Relaxed structures: SrSn0.75Ge0.25O3/K0.5Ag0.5Ta0.75Sb0.25O3 on K0.5Ag0.5Ta0.75Sb0.25O3(001)

Each layer is strained to the substrate's lattice, and an alloy is one ordered cell. In a superlattice, the layers' middles were held while the interfaces relaxed.

Bulk SrSn0.75Ge0.25O3, strained in its (001) plane, started from a⁻a⁻c⁻ tilts (SrSn0.75Ge0.25O3), relaxed in r2SCAN:
{"group": "P-1", "cell": {"a": 5.59, "b": 5.59, "c": 8.07, "alpha": 90.18, "beta": 90.29, "gamma": 90.0}, "sites": [["Ge", "1h", 0.5, 0.5, 0.5], ["O", "2i", 0.0234, 0.9743, 0.2521], ["O", "2i", 0.195, 0.306, 0.0016], ["O", "2i", 0.2412, 0.7221, 0.5225], ["O", "2i", 0.2791, 0.2403, 0.4976], ["O", "2i", 0.3044, 0.8035, 0.979], ["O", "2i", 0.4784, 0.5255, 0.2622], ["Sn", "1a", 0, 0, 0], ["Sn", "1b", 0, 0, 0.5], ["Sn", "1e", 0.5, 0.5, 0], ["Sr", "2i", 0.0012, 0.5007, 0.2589], ["Sr", "2i", 0.4967, 0.9966, 0.2615]]}

A superlattice of the two layers (6 Ag, 3 Ge, 5 K, 72 O, 3 Sb, 10 Sn, 13 Sr and 8 Ta atoms), relaxed in r2SCAN:
120
Lattice="5.59 0 0 0 5.59 0 0.0857 -0.1317 48.0626" pbc="T T T"
Ta 0.012 5.582 0.024
O 4.435 3.995 0.101
O 0.091 0.115 1.965
O 2.559 2.726 2.009
Ag 0.029 2.798 1.973
K 2.81 5.565 1.971
O 4.136 1.353 3.937
O 4.235 4.148 3.857
Ta 5.591 0.013 3.986
Sb 2.782 2.797 3.955
O 1.432 4.252 4.012
O 1.336 1.449 4.108
O 2.873 2.821 5.948
K 2.795 0.003 5.96
Ag 5.578 2.804 5.952
O 5.53 5.559 5.956
Ta 5.591 0 7.939
O 1.401 1.395 7.918
Ta 2.796 2.795 7.939
O 1.401 4.194 7.919
O 4.191 1.396 7.959
O 4.191 4.195 7.96
O 0.025 0.001 9.924
K 2.796 0 9.922
O 2.759 2.795 9.926
Ag 5.592 2.795 9.916
Ta 5.591 0 11.908
O 1.395 1.406 11.931
O 4.189 1.396 11.886
Sb 2.796 2.795 11.908
O 1.404 4.195 11.93
O 4.198 4.185 11.886
K 2.797 0 13.894
O 5.568 -0.001 13.893
O 2.834 2.796 13.891
Ag 5.591 2.795 13.901
O 1.393 1.405 15.788
Ta 5.598 0.004 15.876
O 4.176 1.385 15.896
Ta 2.791 2.786 15.873
O 1.414 4.21 15.858
O 4.208 4.177 15.953
K 2.809 -0.017 17.828
Ag 5.613 2.769 17.832
O 0.099 0.12 17.858
O 2.637 2.716 17.867
O 4.363 4.031 19.564
Ta 5.595 -0.026 19.842
O 4.058 1.223 19.85
Sb 2.823 2.792 19.84
O 1.588 4.342 19.896
O 1.335 1.472 20.07
O 3.087 2.952 21.779
O 5.421 5.379 21.777
Sr 2.756 0.059 21.906
Ag 5.554 2.822 21.933
O 1.161 1.638 23.552
Sn 5.589 -0.018 23.85
O 3.905 1.1 23.923
Sn 2.805 2.79 23.896
O 1.696 4.473 23.882
O 4.406 3.973 24.22
O 0.218 0.172 25.891
Sr 2.826 -0.042 25.96
O 2.611 2.603 25.987
Sr 5.622 2.747 25.989
O 4.104 4.162 27.68
Sn 5.619 -0.031 27.886
O 4.227 1.485 27.874
Ge 2.81 2.752 27.899
O 1.405 4.034 27.914
O 1.536 1.352 28.135
Sr 2.828 -0.049 29.834
Sr 5.594 2.776 29.812
O 2.982 2.891 29.811
O 5.462 5.403 29.887
O 1.132 1.652 31.753
Sn 5.625 -0.051 31.921
O 3.914 1.039 31.932
Sn 2.83 2.744 31.921
O 1.745 4.45 31.909
O 4.527 3.837 32.088
Sr 2.833 -0.054 34.01
O 0.182 0.071 33.956
O 2.696 2.612 34.037
Sr 0.06 2.716 34.031
O 4.081 4.174 35.776
O 4.296 1.491 35.939
Sn 5.637 -0.071 35.956
Ge 2.842 2.724 35.956
O 1.389 3.957 35.974
O 1.604 1.274 36.136
Sr 2.852 -0.088 37.902
Sr 5.624 2.732 37.881
O 2.989 2.836 37.876
O 5.503 5.378 37.956
O 1.16 1.609 39.823
Sn 5.653 -0.093 39.993
O 3.943 0.998 40.008
Sn 2.857 2.702 39.991
O 1.773 4.407 39.981
O 4.553 3.796 40.169
O 0.222 0.029 42.031
Sr 2.863 -0.099 42.079
O 2.715 2.563 42.113
Sr 0.09 2.669 42.107
O 4.123 4.119 43.83
Sn 5.666 -0.12 44.033
O 4.316 1.431 44.009
Ge 2.876 2.68 44.026
O 1.428 3.923 44.06
O 1.619 1.24 44.227
O 3.047 2.803 45.933
Sr 5.668 2.679 45.969
O 5.517 5.326 46.044
Sr 2.885 5.458 45.954
O 1.337 1.361 47.764
O 4.146 1.057 47.929
O 1.641 4.247 47.88
Sn 2.888 2.653 48.036
